Relaxed point defects in Y2Ti3O9 (Pnma)

Each is one defect in a periodic cell, named by the atoms that it adds and removes. Nearby atoms may have rearranged, and its site needn't be the most stable one. Unless it was free, the lattice is the bulk crystal's, which may come from another functional.

Pd in place of one Y atom (O72PdTi24Y15, charge +3), loosely relaxed in r2SCAN:
112
Lattice="0 7.6132 -5.2656 0 7.6132 5.2656 16.3773 0 0" pbc="T T T"
O 7.13 7.933 -4.294
O 1.608 8.223 -4.26
O 12.413 7.889 -4.089
O 4.197 8.022 -3.796
O 9.748 8.124 -3.723
O 15.4 7.823 -3.616
O 13.848 5.722 -3.221
O 8.295 5.728 -3.129
O 2.73 5.761 -2.971
Ti 13.631 7.652 -2.681
Y 11.25 9.543 -2.748
Y 16.126 5.74 -2.639
Y 5.124 5.757 -2.572
Ti 2.695 7.599 -2.564
Ti 8.219 7.616 -2.613
Ti 2.693 3.908 -2.505
Y 0.124 9.467 -2.518
Ti 2.739 11.394 -2.386
O 13.677 9.514 -2.343
O 8.028 9.508 -2.173
O 2.442 9.529 -1.956
O 0.984 7.407 -1.67
O 0.978 11.603 -1.707
O 0.988 4.076 -1.598
O 6.607 4.302 -1.556
O 12.124 4.084 -1.482
O 6.61 7.097 -1.518
O 12.145 7.376 -1.464
O 12.143 11.646 -1.485
O 6.586 11.928 -1.537
O 4.01 4.309 -1.217
O 3.954 7.385 -1.199
O 14.731 4.367 -1.085
O 14.816 7.11 -1.092
O 3.959 11.68 -1.117
O 14.817 11.9 -1.086
O 9.191 4.052 -0.989
O 9.181 7.378 -0.98
O 9.183 11.631 -0.996
O 10.696 9.512 -0.566
O 5.132 1.896 -0.494
O 10.736 1.914 -0.549
O 16.196 1.958 -0.459
O 5.402 9.511 -0.272
O 16.233 9.512 -0.347
Ti 5.45 3.772 -0.173
Ti 16.146 3.829 -0.113
Ti 10.873 11.477 -0.087
Y 7.946 13.309 -0.1
Y 13.295 13.317 -0.136
Ti 5.574 0.047 0.012
Ti 16.343 0.039 -0.024
Pd 3.231 1.341 -0.021
Y 8.511 1.925 0.036
Ti 10.915 3.876 -0.026
Y 7.913 5.702 -0.027
Y 13.255 5.786 -0.049
Ti 5.476 7.646 0.036
Ti 10.903 7.591 -0.045
Ti 16.342 7.558 0.032
Y 8.428 9.517 0.039
Ti 5.5 11.35 0.112
Ti 16.354 11.433 0.054
Y 3.091 9.502 0.209
O 10.947 5.727 0.31
O 10.956 13.32 0.293
O 0.162 13.333 0.414
O 0.155 5.683 0.477
O 5.656 13.378 0.528
O 5.648 5.661 0.56
O 2.835 3.111 0.869
O 7.101 3.506 0.957
O 7.165 7.831 0.984
O 7.189 11.209 0.973
O 1.591 8.113 1.139
O 12.421 11.163 1.14
O 12.441 3.561 1.16
O 12.423 7.854 1.172
O 1.599 10.909 1.18
O 9.74 3.317 1.521
O 4.135 3.492 1.458
O 4.248 7.806 1.515
O 9.751 8.122 1.531
O 9.768 10.921 1.528
O 4.254 11.203 1.5
O 15.472 3.567 1.661
O 15.37 7.823 1.668
O 15.38 11.229 1.688
O 13.86 5.693 2.102
O 8.261 5.708 2.202
O 2.766 5.662 2.354
Y 11.25 9.512 2.546
Ti 13.578 11.407 2.539
Ti 8.109 3.775 2.601
Ti 13.666 3.759 2.589
Ti 2.653 7.482 2.635
Ti 8.224 7.637 2.609
Ti 13.662 7.698 2.617
Y 0.28 9.517 2.583
Ti 8.268 11.439 2.611
Y 5.146 5.742 2.707
Y 16.103 5.7 2.705
O 13.589 9.536 2.934
O 8.061 9.531 3.072
O 2.553 9.529 3.348
O 0.974 7.399 3.6
O 6.565 7.157 3.733
O 12.133 7.365 3.805
O 14.79 7.126 4.184
O 3.808 7.298 4.221
O 9.179 7.405 4.288
Ti 10.91 7.566 5.23

Pd in place of one Y atom (O72PdTi24Y15, charge +2, atomic moments summing to 0.9 μB), loosely relaxed in r2SCAN:
112
Lattice="0 7.6132 -5.2656 0 7.6132 5.2656 16.3773 0 0" pbc="T T T"
O 7.152 7.869 -4.268
O 12.403 7.898 -4.078
O 1.494 8.171 -4.137
O 4.182 7.99 -3.842
O 9.747 8.135 -3.721
O 15.349 7.814 -3.616
O 13.833 5.711 -3.213
O 8.337 5.726 -3.117
O 2.732 5.761 -2.97
Ti 13.615 7.651 -2.672
Y 11.242 9.542 -2.736
Ti 8.267 3.829 -2.647
Y 16.116 5.739 -2.644
Y 5.118 5.768 -2.593
Ti 2.688 7.601 -2.589
Ti 8.215 7.61 -2.615
Ti 2.695 3.9 -2.517
Y 0.116 9.443 -2.523
Ti 2.734 11.379 -2.423
O 13.662 9.51 -2.323
O 8.038 9.52 -2.173
O 2.438 9.523 -1.964
O 0.976 11.594 -1.72
O 0.984 4.079 -1.605
O 6.627 4.347 -1.563
O 0.98 7.382 -1.636
O 12.123 4.078 -1.472
O 6.615 7.103 -1.521
O 12.134 7.367 -1.454
O 12.141 11.657 -1.475
O 6.595 11.93 -1.542
O 4.032 4.261 -1.245
O 3.964 7.392 -1.213
O 3.969 11.67 -1.161
O 14.732 4.363 -1.078
O 14.809 7.096 -1.083
O 14.81 11.901 -1.086
O 9.187 4.055 -0.975
O 9.184 7.384 -0.969
O 9.187 11.647 -0.978
O 10.698 9.516 -0.56
O 5.519 1.923 -0.462
O 10.708 1.916 -0.546
O 16.218 1.956 -0.452
O 16.215 9.505 -0.351
O 5.407 9.517 -0.274
Ti 5.482 3.754 -0.181
Pd 3.175 1.357 -0.106
Ti 16.149 3.832 -0.108
Ti 10.869 11.486 -0.069
Y 7.917 13.327 -0.079
Y 13.295 13.33 -0.131
Ti 16.369 0.036 0.005
Ti 5.548 0.109 0.013
Y 8.445 1.925 0.046
Ti 10.894 3.867 -0.016
Y 7.917 5.713 -0.014
Y 13.244 5.779 -0.043
Ti 16.344 7.545 0.031
Ti 5.472 7.641 0.024
Ti 10.895 7.591 -0.027
Y 8.429 9.521 0.045
Ti 16.35 11.414 0.048
Ti 5.503 11.363 0.101
Y 3.091 9.504 0.195
O 10.942 5.721 0.319
O 10.968 13.325 0.307
O 0.152 13.325 0.408
O 0.153 5.674 0.497
O 5.65 13.356 0.517
O 5.65 5.688 0.568
O 2.776 3.12 0.838
O 7.131 3.576 0.984
O 7.17 7.84 0.989
O 7.19 11.211 0.981
O 1.581 8.109 1.125
O 12.419 11.149 1.147
O 12.438 3.555 1.166
O 12.423 7.848 1.179
O 1.584 10.913 1.156
O 4.104 3.478 1.404
O 9.748 3.314 1.528
O 4.232 7.821 1.486
O 9.754 8.127 1.535
O 9.776 10.922 1.535
O 4.238 11.201 1.472
O 15.464 3.554 1.663
O 15.368 7.821 1.677
O 15.376 11.227 1.688
O 13.857 5.686 2.106
O 8.299 5.725 2.211
O 2.758 5.656 2.333
Ti 13.567 11.409 2.546
Ti 8.125 3.793 2.616
Ti 13.654 3.756 2.598
Ti 2.652 7.47 2.606
Ti 8.205 7.635 2.622
Ti 13.669 7.701 2.631
Y 0.277 9.514 2.579
Y 11.246 9.502 2.554
Y 5.147 5.75 2.724
Y 16.098 5.7 2.725
O 13.593 9.535 2.944
O 8.077 9.539 3.074
O 2.546 9.543 3.267
O 0.987 7.4 3.611
O 6.587 7.141 3.73
O 12.124 7.375 3.812
O 3.874 7.334 4.141
O 14.782 7.124 4.181
O 9.179 7.406 4.301
Ti 10.893 7.576 5.235

Sn in place of one Y atom (O72SnTi24Y15, charge +1), loosely relaxed in r2SCAN:
112
Lattice="0 7.6132 -5.2656 0 7.6132 5.2656 16.3773 0 0" pbc="T T T"
O 7.169 7.846 -4.289
O 12.44 7.863 -4.068
O 1.526 8.177 -4.115
O 4.209 7.878 -3.842
O 9.759 8.116 -3.736
O 15.456 8.014 -3.474
O 13.902 5.739 -3.187
O 8.315 5.71 -3.095
O 2.787 5.687 -3.011
Sn 0.365 9.527 -2.752
Y 11.225 9.518 -2.724
Ti 2.749 3.836 -2.624
Ti 8.193 3.805 -2.63
Y 16.12 5.706 -2.572
Ti 2.714 7.508 -2.6
Ti 8.188 7.612 -2.641
Ti 13.657 7.687 -2.617
Ti 13.66 11.341 -2.612
Y 5.146 5.708 -2.55
O 8.062 9.515 -2.178
O 13.497 9.515 -2.242
O 2.411 9.512 -2.083
O 1.017 4.029 -1.616
O 1.066 7.267 -1.606
O 1.051 11.737 -1.624
O 6.62 4.313 -1.54
O 6.617 7.107 -1.54
O 6.615 11.923 -1.542
O 12.155 4.075 -1.445
O 12.153 7.321 -1.433
O 12.15 11.707 -1.435
O 3.961 4.077 -1.212
O 3.957 7.358 -1.21
O 3.955 11.669 -1.212
O 14.807 4.293 -1.066
O 14.809 7.075 -1.068
O 14.807 11.949 -1.072
O 9.205 4.033 -0.984
O 9.203 7.379 -0.983
O 9.201 11.65 -0.982
O 16.29 9.499 -0.742
O 10.728 1.902 -0.547
O 16.207 1.898 -0.489
O 10.724 9.515 -0.544
O 5.407 9.513 -0.36
O 5.405 1.902 -0.343
Y 7.925 5.705 -0.055
Y 13.3 5.7 -0.068
Y 7.924 13.324 -0.056
Y 13.299 13.327 -0.07
Ti 5.469 0.051 0.023
Ti 16.346 0.052 -0.034
Y 8.456 1.902 0.042
Ti 5.471 3.753 0.02
Ti 16.358 3.81 -0.023
Ti 10.917 3.853 -0.018
Ti 10.895 7.55 -0.03
Ti 16.367 7.599 -0.026
Ti 5.483 7.673 0.013
Y 8.458 9.514 0.05
Ti 5.483 11.354 0.014
Ti 0.003 11.484 -0.005
Ti 10.894 11.478 -0.029
Ti 10.915 15.175 -0.02
Y 3.073 1.898 0.102
Y 3.041 9.512 0.073
O 10.955 5.704 0.339
O 10.955 13.326 0.34
O 0.106 5.678 0.483
O 5.654 5.711 0.543
O 0.111 13.336 0.482
O 5.653 13.315 0.54
O 7.17 3.57 0.975
O 7.171 7.847 0.973
O 7.171 11.182 0.971
O 1.527 3.232 1.145
O 1.538 8.139 1.093
O 1.542 10.891 1.087
O 12.439 3.558 1.198
O 12.428 7.854 1.19
O 12.428 11.178 1.191
O 4.206 3.538 1.421
O 4.215 7.897 1.425
O 4.217 11.127 1.424
O 9.757 3.3 1.531
O 9.762 8.117 1.535
O 9.761 10.911 1.535
O 15.365 7.872 1.632
O 15.364 11.159 1.633
O 15.453 3.407 1.782
O 13.902 5.682 2.082
O 8.316 5.707 2.172
O 2.78 5.726 2.263
Y 11.241 9.516 2.542
Ti 8.186 3.804 2.625
Ti 2.744 7.584 2.64
Ti 8.194 7.611 2.635
Ti 13.646 7.663 2.595
Y 0.269 9.521 2.573
Ti 13.649 11.363 2.595
Ti 2.721 3.907 2.662
Y 5.146 5.714 2.718
Y 16.122 5.723 2.695
O 13.589 9.514 2.957
O 8.058 9.515 3.083
O 2.528 9.514 3.186
O 6.62 7.105 3.727
O 1.014 7.391 3.654
O 12.156 7.341 3.821
O 3.958 7.342 4.056
O 14.807 7.121 4.205
O 9.207 7.383 4.281

Sn in place of one Y atom (O72SnTi24Y15, charge -1), loosely relaxed in r2SCAN:
112
Lattice="0 7.6132 -5.2656 0 7.6132 5.2656 16.3773 0 0" pbc="T T T"
O 7.191 7.784 -4.284
O 12.415 7.883 -4.08
O 1.538 8.095 -4.135
O 4.33 7.75 -3.735
O 9.758 8.131 -3.74
O 15.351 7.862 -3.609
O 13.847 5.711 -3.189
O 8.354 5.702 -3.1
O 2.742 5.716 -2.98
Ti 8.183 7.609 -2.655
Ti 13.643 7.664 -2.652
Y 0.262 9.52 -2.666
Y 11.237 9.518 -2.732
Ti 13.642 11.368 -2.651
Ti 8.169 3.817 -2.64
Ti 2.734 3.868 -2.619
Y 5.138 5.729 -2.584
Y 16.114 5.717 -2.583
Ti 2.74 7.565 -2.615
O 13.578 9.517 -2.286
O 8.056 9.518 -2.19
O 2.533 9.518 -2.075
O 1.019 4.035 -1.651
O 6.638 4.323 -1.562
O 6.62 7.116 -1.557
O 1.006 7.382 -1.644
O 1.007 11.657 -1.646
O 6.622 11.921 -1.557
O 12.14 4.069 -1.45
O 12.14 7.336 -1.449
O 12.141 11.7 -1.449
O 4.003 4.133 -1.24
O 3.934 7.336 -1.163
O 3.936 11.701 -1.163
O 14.798 4.315 -1.094
O 14.796 7.093 -1.098
O 14.797 11.942 -1.102
O 9.202 4.044 -0.985
O 9.206 7.375 -0.985
O 9.204 11.66 -0.985
O 10.7 1.906 -0.563
O 10.721 9.52 -0.564
O 16.261 1.902 -0.468
O 16.213 9.517 -0.454
O 5.76 1.904 -0.34
O 5.397 9.519 -0.346
Y 7.906 5.707 -0.06
Y 13.296 5.705 -0.095
Y 7.908 13.327 -0.059
Y 13.296 13.328 -0.094
Ti 5.418 0.097 0.008
Y 8.366 1.904 0.035
Ti 5.423 3.711 0.005
Ti 10.888 3.846 -0.035
Ti 16.349 3.826 -0.002
Ti -0.001 7.625 -0.01
Ti 10.886 7.551 -0.028
Ti 5.461 7.657 0.001
Y 8.461 9.517 0.041
Ti 0.006 11.439 -0.006
Ti 5.465 11.38 0.003
Ti 10.887 11.483 -0.027
Sn 2.842 1.905 0.058
Y 3.064 9.514 0.111
O 10.967 5.707 0.336
O 10.967 13.33 0.336
O 0.115 5.703 0.455
O 5.674 5.725 0.509
O 0.115 13.328 0.459
O 5.676 13.311 0.511
O 7.192 3.638 0.98
O 7.181 7.852 0.962
O 7.184 11.183 0.961
O 1.534 3.327 1.128
O 1.557 8.104 1.066
O 1.558 10.931 1.064
O 12.414 3.539 1.186
O 12.428 7.88 1.178
O 12.426 11.157 1.179
O 4.234 7.869 1.437
O 4.234 11.167 1.434
O 9.757 3.29 1.526
O 4.33 3.671 1.528
O 9.774 8.124 1.52
O 9.774 10.911 1.52
O 15.35 3.562 1.653
O 15.363 7.845 1.663
O 15.362 11.19 1.661
O 13.847 5.711 2.075
O 8.351 5.721 2.165
O 2.744 5.707 2.28
Y 11.236 9.519 2.533
Ti 8.186 3.817 2.61
Ti 2.731 7.554 2.648
Ti 8.168 7.611 2.626
Ti 13.644 7.665 2.592
Y 0.266 9.518 2.564
Ti 13.649 11.365 2.593
Ti 2.747 3.862 2.653
Y 5.146 5.691 2.679
Y 16.114 5.712 2.679
O 13.59 9.516 2.966
O 2.52 9.519 3.051
O 8.083 9.518 3.065
O 1.019 7.385 3.619
O 6.639 7.101 3.705
O 12.142 7.351 3.816
O 4.003 7.283 4.025
O 14.801 7.104 4.176
O 9.203 7.377 4.278
Ti 10.885 7.575 5.231
Ti 16.341 7.619 5.257

Sn in place of one Y atom (O72SnTi24Y15, atomic moments summing to 0.9 μB), loosely relaxed in r2SCAN:
112
Lattice="0 7.6132 -5.2656 0 7.6132 5.2656 16.3773 0 0" pbc="T T T"
O 7.17 7.827 -4.29
O 1.575 8.153 -4.19
O 12.421 7.887 -4.079
O 4.229 7.91 -3.837
O 9.759 8.129 -3.739
O 15.373 7.848 -3.608
O 13.849 5.717 -3.185
O 8.333 5.71 -3.1
O 2.775 5.725 -2.998
Ti 8.177 7.619 -2.652
Ti 13.648 7.667 -2.662
Y 0.256 9.524 -2.669
Y 11.244 9.521 -2.728
Ti 13.654 11.367 -2.657
Ti 8.189 3.817 -2.637
Ti 2.727 3.89 -2.6
Y 5.151 5.729 -2.558
Y 16.107 5.725 -2.587
Ti 2.732 7.567 -2.601
Ti 2.741 11.467 -2.596
O 13.604 9.519 -2.295
O 8.058 9.518 -2.183
O 2.519 9.52 -2.069
O 1.013 4.054 -1.656
O 1.018 7.385 -1.663
O 1.016 11.652 -1.666
O 6.634 4.326 -1.553
O 6.624 7.117 -1.543
O 6.623 11.922 -1.542
O 12.148 4.073 -1.447
O 12.149 7.347 -1.447
O 12.148 11.689 -1.447
O 3.997 4.157 -1.234
O 3.96 7.35 -1.201
O 3.957 11.691 -1.197
O 14.805 4.322 -1.094
O 14.811 7.105 -1.089
O 14.813 11.929 -1.094
O 9.204 4.046 -0.983
O 9.203 7.377 -0.986
O 9.201 11.66 -0.984
O 10.709 1.907 -0.559
O 10.717 9.521 -0.558
O 16.208 1.898 -0.48
O 5.565 1.905 -0.4
O 16.243 9.509 -0.448
O 5.408 9.52 -0.344
Y 7.908 5.708 -0.057
Y 13.303 5.715 -0.093
Y 7.907 13.33 -0.056
Y 13.303 13.315 -0.09
Ti 5.433 0.081 -0.015
Y 8.417 1.907 0.04
Ti 5.438 3.724 -0.015
Ti 16.349 3.843 -0.013
Ti 10.902 3.853 -0.029
Ti 10.887 7.556 -0.036
Ti 16.368 7.644 -0.007
Ti 5.47 7.667 0.028
Y 8.456 9.519 0.043
Ti 5.473 11.37 0.03
Ti 0.013 11.463 0.011
Ti 10.891 11.479 -0.035
Ti 10.896 15.182 -0.028
Sn 2.902 1.9 0.14
Y 3.065 9.516 0.099
O 10.971 5.71 0.333
O 10.97 13.329 0.333
O 0.142 5.7 0.457
O 5.654 5.714 0.53
O 0.143 13.32 0.46
O 5.654 13.327 0.536
O 7.17 3.599 0.975
O 7.177 7.85 0.97
O 7.177 11.188 0.97
O 1.576 3.27 1.069
O 1.575 8.132 1.112
O 1.578 10.903 1.107
O 12.421 3.539 1.189
O 12.426 7.878 1.18
O 12.424 11.161 1.182
O 4.238 3.529 1.435
O 4.222 7.889 1.435
O 4.223 11.146 1.436
O 9.758 3.295 1.528
O 9.767 8.122 1.526
O 9.766 10.915 1.528
O 15.372 3.575 1.653
O 15.37 7.843 1.659
O 15.369 11.194 1.656
O 13.849 5.711 2.08
O 8.331 5.713 2.166
O 2.77 5.7 2.266
Y 11.241 9.52 2.534
Ti 8.183 3.812 2.613
Ti 8.185 7.617 2.629
Ti 13.639 7.666 2.592
Y 0.274 9.525 2.572
Ti 13.648 11.366 2.595
Y 5.153 5.693 2.703
Y 16.109 5.712 2.676
Ti 2.721 7.534 2.661
O 13.594 9.517 2.961
O 8.073 9.518 3.075
O 2.527 9.52 3.261
O 1.01 7.37 3.615
O 6.634 7.1 3.712
O 12.149 7.349 3.821
O 3.996 7.266 4.03
O 14.802 7.097 4.178
O 9.204 7.377 4.281
Ti 16.326 7.65 5.233

V in place of one Y atom (O72Ti24VY15, charge +2), loosely relaxed in r2SCAN:
112
Lattice="0 7.6132 -5.2656 0 7.6132 5.2656 16.3773 0 0" pbc="T T T"
O 7.099 7.821 -4.243
O 1.543 8.276 -4.187
O 12.419 7.896 -4.071
O 3.971 8.206 -4.122
O 9.739 8.126 -3.745
O 15.387 7.825 -3.601
O 13.852 5.718 -3.166
O 8.303 5.708 -3.094
O 2.821 5.792 -3.134
Ti 8.174 7.629 -2.654
Ti 13.625 7.666 -2.672
Y 11.219 9.518 -2.729
Ti 13.626 11.366 -2.668
Ti 2.73 4.063 -2.609
Y 16.091 5.726 -2.575
Y 5.266 5.753 -2.575
Ti 2.709 7.606 -2.577
Y 0.172 9.521 -2.612
Ti 2.711 11.428 -2.575
O 13.645 9.517 -2.301
O 8.065 9.517 -2.177
O 2.507 9.517 -2.067
O 1.062 11.669 -1.651
O 1.056 4.065 -1.633
O 1.063 7.364 -1.649
O 6.653 4.308 -1.547
O 6.653 7.122 -1.504
O 6.653 11.914 -1.505
O 12.154 4.063 -1.436
O 12.163 7.351 -1.443
O 12.163 11.684 -1.441
O 4.069 4.291 -1.328
O 4.022 7.382 -1.324
O 4.022 11.653 -1.322
O 2.694 1.907 -1.186
O 14.816 4.343 -1.074
O 14.851 7.128 -1.055
O 14.851 11.904 -1.059
O 9.191 4.045 -0.973
O 9.21 7.375 -0.977
O 9.209 11.66 -0.975
O 10.695 1.905 -0.561
O 10.717 9.518 -0.551
O 5.719 1.904 -0.514
O 16.114 1.9 -0.498
O 16.345 9.51 -0.384
O 5.409 9.518 -0.343
Ti 5.442 3.698 -0.155
Y 13.286 5.728 -0.08
Y 13.288 13.306 -0.078
Y 8.357 1.905 0.032
Ti 10.882 3.843 -0.027
Ti 16.306 3.812 -0.028
Y 7.898 5.704 -0.05
Ti 10.878 7.548 -0.05
Ti 16.352 7.6 0.036
Y 8.44 9.518 0.039
Ti 10.879 11.485 -0.049
Ti 16.362 11.47 0.045
Y 7.897 13.332 -0.05
Ti 5.477 7.677 0.052
Y 3.05 9.517 0.133
Ti 5.48 11.359 0.054
O 10.972 5.702 0.329
O 10.973 13.332 0.33
V 2.821 1.906 0.478
O 0.182 5.7 0.484
O 5.601 5.677 0.51
O 0.183 13.322 0.482
O 5.6 13.356 0.509
O 7.102 3.601 1.021
O 7.161 7.837 0.989
O 7.162 11.197 0.988
O 1.543 3.147 1.077
O 3.972 3.215 1.146
O 12.416 3.526 1.197
O 12.436 7.861 1.183
O 1.624 8.174 1.239
O 1.622 10.866 1.234
O 12.435 11.174 1.185
O 4.202 7.903 1.416
O 4.203 11.129 1.418
O 9.738 3.295 1.523
O 9.774 8.112 1.527
O 9.773 10.921 1.529
O 15.384 3.597 1.664
O 15.391 7.834 1.682
O 15.389 11.201 1.681
O 2.82 5.629 2.134
O 13.851 5.704 2.098
O 8.303 5.714 2.172
Y 11.247 9.517 2.534
Ti 8.175 3.8 2.611
Ti 8.242 7.618 2.616
Ti 13.618 7.662 2.6
Y 0.264 9.521 2.586
Ti 8.245 11.423 2.616
Ti 13.62 11.368 2.6
Y 5.266 5.669 2.691
Y 16.091 5.704 2.695
Ti 2.727 7.359 2.654
O 13.598 9.516 2.953
O 8.101 9.517 3.054
O 1.055 7.358 3.636
O 6.654 7.114 3.719
O 12.152 7.357 3.828
O 4.069 7.134 3.937
O 14.812 7.076 4.193
O 9.193 7.376 4.292
Ti 5.439 7.727 5.11
Ti 10.88 7.575 5.236
Ti 16.294 7.656 5.225

V in place of one Y atom (O72Ti24VY15, atomic moments summing to 1.9 μB), loosely relaxed in r2SCAN:
112
Lattice="0 7.6132 -5.2656 0 7.6132 5.2656 16.3773 0 0" pbc="T T T"
O 7.174 7.828 -4.303
O 1.62 8.143 -4.189
O 12.433 7.871 -4.079
O 9.765 8.123 -3.753
O 4.33 7.76 -3.72
O 15.391 7.856 -3.605
O 13.872 5.715 -3.178
O 8.324 5.71 -3.109
O 2.728 5.732 -2.965
Ti 8.143 7.612 -2.672
Y 11.235 9.516 -2.738
Ti 8.151 3.816 -2.639
Ti 2.717 3.907 -2.593
Y 5.142 5.729 -2.572
Y 16.137 5.717 -2.571
Ti 2.801 7.616 -2.62
Ti 13.627 7.656 -2.642
Y 0.265 9.516 -2.641
Ti 2.8 11.422 -2.62
Ti 13.624 11.373 -2.642
O 13.613 9.515 -2.298
O 8.061 9.516 -2.195
O 2.524 9.516 -2.055
O 1.007 7.412 -1.651
O 1.008 11.622 -1.651
O 1.031 4.043 -1.617
O 6.631 4.308 -1.56
O 6.615 7.123 -1.554
O 6.616 11.91 -1.554
O 12.159 4.068 -1.448
O 12.157 7.343 -1.445
O 12.157 11.689 -1.444
O 3.979 4.181 -1.207
O 14.815 4.313 -1.062
O 14.825 7.08 -1.073
O 3.936 7.363 -1.146
O 3.936 11.667 -1.146
O 14.824 11.952 -1.072
O 9.21 4.048 -0.997
O 9.203 7.369 -0.994
O 9.201 11.663 -0.992
O 10.713 1.903 -0.566
O 10.718 9.516 -0.569
O 0.051 1.903 -0.443
O 5.476 1.903 -0.359
O 16.211 9.517 -0.422
O 5.409 9.516 -0.314
V 2.056 1.908 -0.112
Y 7.889 5.698 -0.068
Y 13.273 5.721 -0.079
Y 7.889 13.334 -0.068
Y 13.273 13.316 -0.079
Ti 5.359 0.103 -0.006
Y 8.413 1.903 0.032
Ti 5.359 3.704 -0.005
Ti 10.88 3.851 -0.035
Ti 16.294 3.896 0.015
Ti 0.013 7.623 -0.016
Ti 10.845 7.552 -0.035
Ti 5.458 7.655 0.043
Y 8.442 9.516 0.03
Ti 0.012 11.41 -0.016
Ti 5.459 11.379 0.042
Ti 10.844 11.479 -0.035
Ti 16.296 15.137 0.015
Y 3.078 9.516 0.122
O 10.967 5.708 0.33
O 10.966 13.324 0.329
O 0.182 5.701 0.476
O 5.663 5.736 0.52
O 0.183 13.331 0.476
O 5.664 13.295 0.521
O 7.175 3.591 0.961
O 7.19 7.851 0.962
O 7.192 11.182 0.962
O 1.617 3.28 1.081
O 1.571 8.131 1.115
O 1.572 10.903 1.117
O 12.433 3.547 1.187
O 12.443 7.868 1.17
O 12.442 11.166 1.171
O 9.764 3.295 1.514
O 4.33 3.657 1.544
O 4.231 7.879 1.473
O 9.78 8.122 1.514
O 9.779 10.909 1.515
O 4.231 11.154 1.473
O 15.387 3.562 1.661
O 15.384 7.817 1.675
O 15.384 11.216 1.676
O 13.87 5.704 2.088
O 8.324 5.709 2.157
O 2.734 5.688 2.3
Y 0.252 9.515 2.539
Y 11.243 9.517 2.531
Ti 8.144 3.807 2.592
Ti 8.151 7.603 2.626
Ti 13.632 7.661 2.574
Ti 13.631 11.37 2.574
Y 5.143 5.687 2.692
Y 16.132 5.703 2.696
Ti 2.716 7.515 2.674
O 13.623 9.516 2.954
O 8.072 9.516 3.069
O 2.514 9.515 3.268
O 1.029 7.373 3.645
O 6.63 7.112 3.706
O 12.159 7.351 3.816
O 3.98 7.237 4.058
O 14.815 7.106 4.203
O 9.211 7.371 4.267
Ti 10.881 7.567 5.23

V in place of one Y atom (O72Ti24VY15, charge +1, atomic moments summing to 0.9 μB), loosely relaxed in r2SCAN:
112
Lattice="0 7.6132 -5.2656 0 7.6132 5.2656 16.3773 0 0" pbc="T T T"
O 7.167 7.826 -4.301
O 1.648 8.189 -4.24
O 12.434 7.876 -4.084
O 9.764 8.121 -3.755
O 4.349 7.758 -3.708
O 15.415 7.855 -3.615
O 13.874 5.723 -3.182
O 8.307 5.709 -3.102
O 2.717 5.752 -2.983
Ti 8.136 7.615 -2.674
Ti 13.615 7.659 -2.653
Y 11.224 9.516 -2.736
Ti 13.614 11.371 -2.652
Ti 8.156 3.814 -2.629
Ti 2.713 3.973 -2.588
Y 5.174 5.743 -2.571
Y 16.131 5.721 -2.578
Ti 2.842 7.643 -2.601
Y 0.25 9.518 -2.614
Ti 2.842 11.391 -2.599
O 13.639 9.515 -2.308
O 8.065 9.516 -2.2
O 2.521 9.516 -2.054
O 1.013 7.423 -1.659
O 1.015 11.611 -1.659
O 1.028 4.054 -1.609
O 6.634 4.304 -1.552
O 12.163 4.064 -1.452
O 6.616 7.136 -1.542
O 12.161 7.353 -1.452
O 12.161 11.678 -1.451
O 6.617 11.897 -1.541
O 3.99 4.216 -1.219
O 14.811 4.332 -1.055
O 14.843 7.083 -1.075
O 3.923 7.367 -1.14
O 3.923 11.664 -1.139
O 14.842 11.948 -1.073
O 9.209 4.048 -0.997
O 9.2 7.368 -0.994
O 9.198 11.663 -0.992
O 10.709 1.904 -0.569
O 10.714 9.517 -0.568
O 0.076 1.902 -0.496
O 5.474 1.903 -0.362
O 16.223 9.517 -0.389
O 5.401 9.516 -0.31
V 1.934 1.908 -0.16
Y 7.889 5.698 -0.061
Y 13.255 5.738 -0.08
Y 7.889 13.337 -0.062
Y 13.255 13.298 -0.08
Ti 5.357 0.104 -0.015
Y 8.405 1.902 0.038
Ti 5.358 3.702 -0.014
Ti 10.872 3.848 -0.034
Ti 16.272 3.945 0.005
Ti 0.012 7.616 -0.022
Ti 10.83 7.557 -0.039
Y 8.438 9.515 0.025
Ti 0.012 11.417 -0.022
Ti 10.831 11.475 -0.039
Ti 16.275 15.089 0.005
Ti 5.471 7.659 0.069
Y 3.082 9.516 0.141
Ti 5.472 11.374 0.069
O 10.965 5.708 0.322
O 10.964 13.324 0.321
O 0.214 5.706 0.478
O 5.661 5.741 0.519
O 0.216 13.327 0.477
O 5.661 13.29 0.519
O 1.645 3.233 1.03
O 7.169 3.593 0.964
O 7.185 7.857 0.97
O 7.187 11.175 0.969
O 1.579 8.145 1.15
O 12.433 3.543 1.184
O 12.443 7.862 1.166
O 1.58 10.889 1.151
O 12.442 11.171 1.168
O 9.763 3.297 1.511
O 4.223 7.889 1.483
O 9.779 8.121 1.512
O 9.778 10.91 1.513
O 4.224 11.145 1.485
O 15.411 3.562 1.65
O 4.349 3.659 1.558
O 15.383 7.793 1.665
O 15.384 11.24 1.665
O 13.872 5.697 2.085
O 8.306 5.71 2.164
O 2.724 5.667 2.281
Y 0.202 9.517 2.47
Y 11.236 9.517 2.531
Ti 8.137 3.805 2.592
Ti 8.155 7.605 2.636
Ti 13.616 7.658 2.568
Ti 13.617 11.375 2.568
Y 5.176 5.675 2.694
Y 16.126 5.695 2.689
Ti 2.713 7.446 2.678
O 13.653 9.517 2.939
O 8.074 9.516 3.071
O 2.51 9.515 3.415
O 6.632 7.116 3.713
O 1.026 7.361 3.65
O 12.163 7.356 3.813
O 3.99 7.202 4.047
O 14.812 7.087 4.21
O 9.211 7.371 4.266
Ti 10.872 7.571 5.231
